Relaxed surfaces of ThPb2O4 (I4/mmm)

Miller indices refer to the conventional cell with roughly a = 4.0 Å, c = 15.5 Å. A slab's termination, or an adsorbate's site, needn't be the most stable one. Unless it was free, the lattice is the bulk crystal's, which may come from another functional.

A (001) slab (8 O, 4 Pb and 2 Th atoms), relaxed in r2SCAN+rVV10:
14
Lattice="4.0031 0 0 0 4.0031 0 0 0 28.3872" pbc="T T F"
Pb 0 0 7.794
O 2.002 0 8.973
O 0 2.002 8.973
Th 2.002 2.002 10.352
O 2.002 0 11.729
O 0 2.002 11.729
Pb 0 0 12.905
Pb 2.002 2.002 15.483
O 2.002 0 16.658
O 0 2.002 16.658
Th 0 0 18.035
O 2.002 0 19.414
O 0 2.002 19.414
Pb 2.002 2.002 20.593

A (001) slab (12 O, 6 Pb and 3 Th atoms), relaxed in r2SCAN+rVV10 with the first 7 atoms held:
21
Lattice="4.0031 0 0 0 4.0031 0 0 0 36.0349" pbc="T T F"
Pb 2.002 2.002 15.458
O 2.002 0 16.645
O 0 2.002 16.645
Th 0 0 18.017
O 2.002 0 19.389
O 0 2.002 19.389
Pb 2.002 2.002 20.577
Pb 0 0 7.762
O 2.002 0 8.94
O 0 2.002 8.94
Th 2.002 2.002 10.319
O 2.002 0 11.696
O 0 2.002 11.696
Pb 0 0 12.871
Pb 0 0 23.164
O 2.002 0 24.339
O 0 2.002 24.339
Th 2.002 2.002 25.716
O 2.002 0 27.095
O 0 2.002 27.095
Pb 0 0 28.273
